Relaxed structures from a DFT study of the reaction AsH2C(CH3)3(g) → AsHC(CH3)3* + H* (dissociative adsorption) at two top atoms that surface each other across a trough (bare Si and bare Si) on otherwise H-covered Si(110)

They can include metastable forms and reference structures, such as a clean host or a free molecule. Learned potentials proposed many of the starting structures, and made any amorphous part.

A slab (H22Si60), relaxed in r2SCAN+rVV10 with the first 24 atoms held:
82
Lattice="11.5311 0 0 0 10.8716 0 0 0 22.5" pbc="T T F"
H 0 0.499 6
H 3.844 0.499 6
H 7.687 0.499 6
H 1.922 3.578 6
H 5.766 3.578 6
H 9.609 3.578 6
H 0 5.934 6
H 3.844 5.934 6
H 7.687 5.934 6
H 1.922 9.014 6
H 5.766 9.014 6
H 9.609 9.014 6
Si 0 1.359 7.217
Si 3.844 1.359 7.217
Si 7.687 1.359 7.217
Si 1.922 2.718 7.217
Si 5.766 2.718 7.217
Si 9.609 2.718 7.217
Si 0 6.795 7.217
Si 3.844 6.795 7.217
Si 7.687 6.795 7.217
Si 1.922 8.154 7.217
Si 5.766 8.154 7.217
Si 9.609 8.154 7.217
Si -0.001 -0.001 9.129
Si 3.844 -0.001 9.134
Si 1.92 4.075 9.131
Si 5.766 4.082 9.119
Si 9.61 4.076 9.133
Si -0.001 5.437 9.133
Si 3.843 5.431 9.119
Si 7.689 5.437 9.131
Si 1.92 9.515 9.132
Si 5.766 9.514 9.134
Si 9.61 9.513 9.129
Si 7.689 10.87 9.132
Si 1.92 2.711 11.048
Si 5.773 2.712 11.028
Si 3.837 6.8 11.028
Si 7.689 6.802 11.048
Si 0.004 1.349 11.053
Si 3.847 1.357 11.059
Si 7.69 1.357 11.053
Si 9.615 2.714 11.053
Si 11.526 6.799 11.053
Si 1.919 8.156 11.053
Si 5.762 8.155 11.059
Si 9.606 8.164 11.053
Si 5.766 4.098 12.932
Si 3.843 5.417 12.934
Si 3.844 -0.001 12.987
Si 7.679 0.016 12.989
Si 1.916 4.069 12.963
Si 9.61 4.075 12.97
Si 0 5.438 12.97
Si 7.694 5.444 12.963
Si 1.93 9.495 12.99
Si 5.765 9.512 12.988
Si 9.605 9.52 12.98
Si 0.005 10.863 12.98
Si 5.724 2.764 14.825
Si 3.886 6.742 14.833
Si 3.839 1.405 14.896
Si 7.642 1.424 14.901
Si 11.517 1.366 14.885
Si 1.9 2.719 14.884
Si 9.599 2.717 14.887
Si 0.011 6.796 14.888
Si 7.709 6.794 14.884
Si 1.97 8.087 14.901
Si 5.769 8.106 14.896
Si 9.624 8.146 14.885
H 3.875 0.536 16.111
H 7.619 0.545 16.109
H 11.522 0.494 16.099
H 1.898 3.604 16.088
H 9.625 3.6 16.093
H 7.712 5.908 16.088
H 11.516 5.912 16.093
H 1.99 8.967 16.109
H 5.735 8.976 16.111
H 9.619 9.019 16.098

A slab (H22Si60), relaxed in r2SCAN+rVV10 with the first 24 atoms held:
82
Lattice="11.5311 0 0 0 10.8716 0 0 0 30" pbc="T T F"
H 0 0.499 6
H 3.844 0.499 6
H 7.687 0.499 6
H 1.922 3.578 6
H 5.766 3.578 6
H 9.609 3.578 6
H 0 5.934 6
H 3.844 5.934 6
H 7.687 5.934 6
H 1.922 9.014 6
H 5.766 9.014 6
H 9.609 9.014 6
Si 0 1.359 7.217
Si 3.844 1.359 7.217
Si 7.687 1.359 7.217
Si 1.922 2.718 7.217
Si 5.766 2.718 7.217
Si 9.609 2.718 7.217
Si 0 6.795 7.217
Si 3.844 6.795 7.217
Si 7.687 6.795 7.217
Si 1.922 8.154 7.217
Si 5.766 8.154 7.217
Si 9.609 8.154 7.217
Si -0.001 -0.001 9.129
Si 3.844 -0.001 9.134
Si 1.92 4.075 9.131
Si 5.766 4.082 9.119
Si 9.61 4.076 9.133
Si -0.001 5.437 9.133
Si 3.843 5.431 9.119
Si 7.689 5.437 9.131
Si 1.92 9.515 9.132
Si 5.766 9.514 9.134
Si 9.61 9.513 9.129
Si 7.689 10.87 9.132
Si 1.92 2.711 11.048
Si 5.773 2.712 11.028
Si 3.837 6.8 11.028
Si 7.689 6.801 11.048
Si 0.004 1.349 11.053
Si 3.847 1.357 11.059
Si 7.69 1.357 11.053
Si 9.615 2.714 11.053
Si 11.526 6.798 11.053
Si 1.919 8.156 11.053
Si 5.762 8.155 11.059
Si 9.606 8.164 11.053
Si 5.766 4.098 12.932
Si 3.843 5.417 12.934
Si 3.845 -0.001 12.987
Si 7.68 0.016 12.989
Si 1.916 4.069 12.963
Si 9.61 4.075 12.97
Si 0.001 5.438 12.971
Si 7.694 5.444 12.963
Si 1.93 9.495 12.99
Si 5.765 9.512 12.988
Si 9.605 9.52 12.98
Si 0.005 10.863 12.98
Si 5.725 2.764 14.825
Si 3.886 6.742 14.833
Si 3.839 1.404 14.896
Si 7.642 1.424 14.901
Si 11.517 1.366 14.885
Si 1.901 2.719 14.884
Si 9.6 2.717 14.887
Si 0.011 6.795 14.888
Si 7.709 6.794 14.884
Si 1.97 8.087 14.901
Si 5.769 8.106 14.896
Si 9.624 8.146 14.885
H 3.876 0.536 16.111
H 7.62 0.545 16.109
H 11.522 0.493 16.099
H 1.899 3.604 16.089
H 9.625 3.6 16.093
H 7.712 5.908 16.088
H 11.516 5.912 16.093
H 1.99 8.967 16.109
H 5.735 8.976 16.111
H 9.619 9.019 16.099

A slab (H22Si60), relaxed in r2SCAN+rVV10 with the first 24 atoms held:
82
Lattice="11.5311 0 0 0 10.8716 0 0 0 30" pbc="T T F"
H 0 0.499 6
H 3.844 0.499 6
H 7.687 0.499 6
H 1.922 3.578 6
H 5.766 3.578 6
H 9.609 3.578 6
H 0 5.934 6
H 3.844 5.934 6
H 7.687 5.934 6
H 1.922 9.014 6
H 5.766 9.014 6
H 9.609 9.014 6
Si 0 1.359 7.217
Si 3.844 1.359 7.217
Si 7.687 1.359 7.217
Si 1.922 2.718 7.217
Si 5.766 2.718 7.217
Si 9.609 2.718 7.217
Si 0 6.795 7.217
Si 3.844 6.795 7.217
Si 7.687 6.795 7.217
Si 1.922 8.154 7.217
Si 5.766 8.154 7.217
Si 9.609 8.154 7.217
Si 0 -0.001 9.13
Si 3.844 0 9.133
Si 7.687 0 9.132
Si 1.922 4.077 9.13
Si 5.765 4.079 9.125
Si 9.609 4.078 9.13
Si 0 5.434 9.13
Si 3.844 5.433 9.125
Si 7.687 5.436 9.13
Si 1.922 9.513 9.132
Si 5.765 9.513 9.133
Si 9.609 9.514 9.13
Si 0 1.359 11.047
Si 1.922 2.716 11.049
Si 5.766 2.719 11.042
Si 9.61 2.719 11.049
Si 3.843 6.794 11.042
Si 7.687 6.797 11.049
Si 11.53 6.793 11.048
Si 9.609 8.154 11.047
Si 3.845 1.358 11.056
Si 7.688 1.362 11.051
Si 1.921 8.151 11.05
Si 5.764 8.154 11.056
Si 7.691 0.005 12.972
Si 11.53 0.001 12.968
Si 1.918 4.073 12.968
Si 5.768 4.085 12.963
Si 9.609 4.076 12.969
Si 0 5.437 12.969
Si 3.842 5.428 12.962
Si 7.691 5.44 12.968
Si 1.919 9.508 12.971
Si 5.768 9.517 12.977
Si 9.61 9.512 12.968
Si 3.841 10.868 12.978
Si 5.76 2.69 14.825
Si 3.85 6.825 14.823
Si 3.839 1.377 14.891
Si 7.685 1.379 14.89
Si 11.529 1.366 14.88
Si 1.915 2.714 14.883
Si 9.611 2.714 14.883
Si 7.694 6.799 14.883
Si 11.529 6.799 14.883
Si 1.924 8.134 14.89
Si 5.771 8.137 14.891
Si 9.611 8.148 14.88
H 3.854 0.506 16.105
H 7.673 0.503 16.101
H 11.528 0.491 16.092
H 1.911 3.594 16.092
H 9.621 3.591 16.094
H 7.698 5.918 16.091
H 11.519 5.922 16.094
H 1.936 9.011 16.1
H 5.756 9.008 16.104
H 9.612 9.023 16.092

A slab (AsC4H33Si60), relaxed in r2SCAN+rVV10 with the first 24 atoms held:
98
Lattice="11.5311 0 0 0 10.8716 0 0 0 30" pbc="T T F"
H 0 0.499 6
H 3.844 0.499 6
H 7.687 0.499 6
H 1.922 3.578 6
H 5.766 3.578 6
H 9.609 3.578 6
H 0 5.934 6
H 3.844 5.934 6
H 7.687 5.934 6
H 1.922 9.014 6
H 5.766 9.014 6
H 9.609 9.014 6
Si 0 1.359 7.217
Si 3.844 1.359 7.217
Si 7.687 1.359 7.217
Si 1.922 2.718 7.217
Si 5.766 2.718 7.217
Si 9.609 2.718 7.217
Si 0 6.795 7.217
Si 3.844 6.795 7.217
Si 7.687 6.795 7.217
Si 1.922 8.154 7.217
Si 5.766 8.154 7.217
Si 9.609 8.154 7.217
Si 0.003 -0.001 9.129
Si 7.684 0 9.133
Si 1.925 4.08 9.127
Si 5.762 4.079 9.132
Si 9.611 4.075 9.129
Si 0 5.435 9.131
Si 3.843 5.441 9.135
Si 7.688 5.431 9.123
Si 1.921 9.511 9.133
Si 5.765 9.512 9.132
Si 9.61 9.517 9.129
Si 3.844 10.869 9.125
Si 3.839 1.357 11.042
Si 1.924 2.725 11.048
Si 9.616 2.709 11.045
Si 0.002 6.796 11.049
Si 7.684 6.802 11.027
Si 9.609 8.154 11.044
Si 0.011 1.354 11.051
Si 7.687 1.361 11.056
Si 5.762 2.717 11.059
Si 3.841 6.785 11.065
Si 1.927 8.151 11.051
Si 5.757 8.152 11.05
Si 9.616 4.083 12.95
Si 5.732 4.162 12.937
Si 7.702 5.447 12.942
Si 3.838 10.825 12.928
Si 1.944 4.105 12.952
Si 0.006 5.442 12.974
Si 1.925 9.455 13.008
Si 5.762 9.473 12.999
Si 9.615 9.513 12.967
Si 0.019 10.845 12.959
Si 7.674 10.851 12.963
Si 3.822 5.528 13.056
Si 5.748 2.661 14.736
Si 3.802 1.339 14.824
Si 1.899 2.717 14.846
Si 7.681 6.834 14.825
Si 11.528 1.348 14.858
Si 7.701 1.367 14.872
Si 9.621 2.716 14.858
Si 0.036 6.813 14.883
Si 2.041 8.048 14.906
Si 5.668 8.056 14.88
Si 9.628 8.14 14.867
Si 3.864 6.562 15.17
H 7.74 5.889 15.987
H 0 0.504 16.094
H 3.882 0.515 16.071
H 7.624 0.547 16.122
H 1.895 3.551 16.089
H 9.631 3.573 16.085
H 11.505 5.915 16.082
H 1.948 8.973 16.084
H 5.777 8.961 16.075
H 9.602 9.018 16.08
As 5.356 3.477 17.011
H 3.884 3.713 17.172
H 6.305 6.442 17.494
H 8.157 4.645 17.64
H 5.457 2.123 17.682
C 5.867 6.011 18.392
H 4.794 6.203 18.367
C 7.669 4.244 18.527
C 6.175 4.531 18.532
H 7.879 3.173 18.585
H 6.292 6.529 19.259
H 8.12 4.72 19.402
C 5.509 3.962 19.78
H 4.426 4.1 19.767
H 5.727 2.902 19.919
H 5.901 4.501 20.648

A slab (AsC4H33Si60), relaxed in r2SCAN+rVV10 with the first 24 atoms held:
98
Lattice="11.5311 0 0 0 10.8716 0 0 0 30" pbc="T T F"
H 0 0.499 6
H 3.844 0.499 6
H 7.687 0.499 6
H 1.922 3.578 6
H 5.766 3.578 6
H 9.609 3.578 6
H 0 5.934 6
H 3.844 5.934 6
H 7.687 5.934 6
H 1.922 9.014 6
H 5.766 9.014 6
H 9.609 9.014 6
Si 0 1.359 7.217
Si 3.844 1.359 7.217
Si 7.687 1.359 7.217
Si 1.922 2.718 7.217
Si 5.766 2.718 7.217
Si 9.609 2.718 7.217
Si 0 6.795 7.217
Si 3.844 6.795 7.217
Si 7.687 6.795 7.217
Si 1.922 8.154 7.217
Si 5.766 8.154 7.217
Si 9.609 8.154 7.217
Si 3.844 -0.001 9.13
Si 7.689 0.002 9.133
Si 1.92 4.082 9.124
Si 5.767 4.072 9.134
Si 9.61 4.075 9.133
Si 3.847 5.433 9.128
Si 7.687 5.433 9.128
Si 11.528 5.439 9.132
Si 1.923 9.513 9.132
Si 5.767 9.517 9.125
Si 9.607 9.513 9.129
Si 11.53 10.868 9.129
Si 0.004 1.351 11.05
Si 3.849 1.356 11.047
Si 1.923 2.709 11.027
Si 3.846 6.805 11.043
Si 7.686 6.793 11.046
Si 11.522 6.806 11.049
Si 5.771 8.16 11.044
Si 7.685 1.357 11.055
Si 5.769 2.718 11.057
Si 9.611 2.712 11.052
Si 1.92 8.155 11.056
Si 9.598 8.166 11.056
Si 1.908 4.068 12.937
Si 3.869 5.368 12.913
Si 7.671 5.415 12.949
Si 5.77 9.552 12.941
Si 3.844 0.029 12.992
Si 7.68 0.058 13.019
Si 5.781 4.008 13.022
Si 9.605 4.073 12.971
Si 11.526 5.431 12.954
Si 1.941 9.513 12.98
Si 9.593 9.541 12.972
Si 0.003 10.866 12.98
Si 1.919 2.702 14.836
Si 3.885 6.8 14.75
Si 7.716 6.795 14.847
Si 5.8 8.153 14.832
Si 11.511 1.381 14.874
Si 3.912 1.452 14.867
Si 7.568 1.481 14.914
Si 9.573 2.712 14.886
Si 11.529 6.787 14.873
Si 1.936 8.107 14.89
Si 9.622 8.158 14.866
Si 5.717 2.946 15.113
H 1.876 3.645 15.999
H 0.007 0.51 16.092
H 3.835 0.553 16.067
H 7.638 0.57 16.104
H 9.634 3.612 16.083
H 11.516 5.923 16.096
H 7.725 5.95 16.083
H 2.009 8.94 16.13
H 5.715 8.97 16.083
H 9.611 9.003 16.101
As 4.35 5.728 16.97
H 5.701 6.342 17.215
H 3.755 2.668 17.481
H 3.565 6.804 17.71
H 6.186 3.498 17.801
H 2.42 3.549 18.25
C 3.459 3.237 18.363
C 4.387 4.406 18.597
C 5.83 3.966 18.725
H 6.49 4.797 18.979
H 3.52 2.567 19.227
H 5.895 3.221 19.525
H 2.912 5.585 19.684
C 3.948 5.256 19.777
H 4.584 6.133 19.915
H 4.027 4.644 20.683
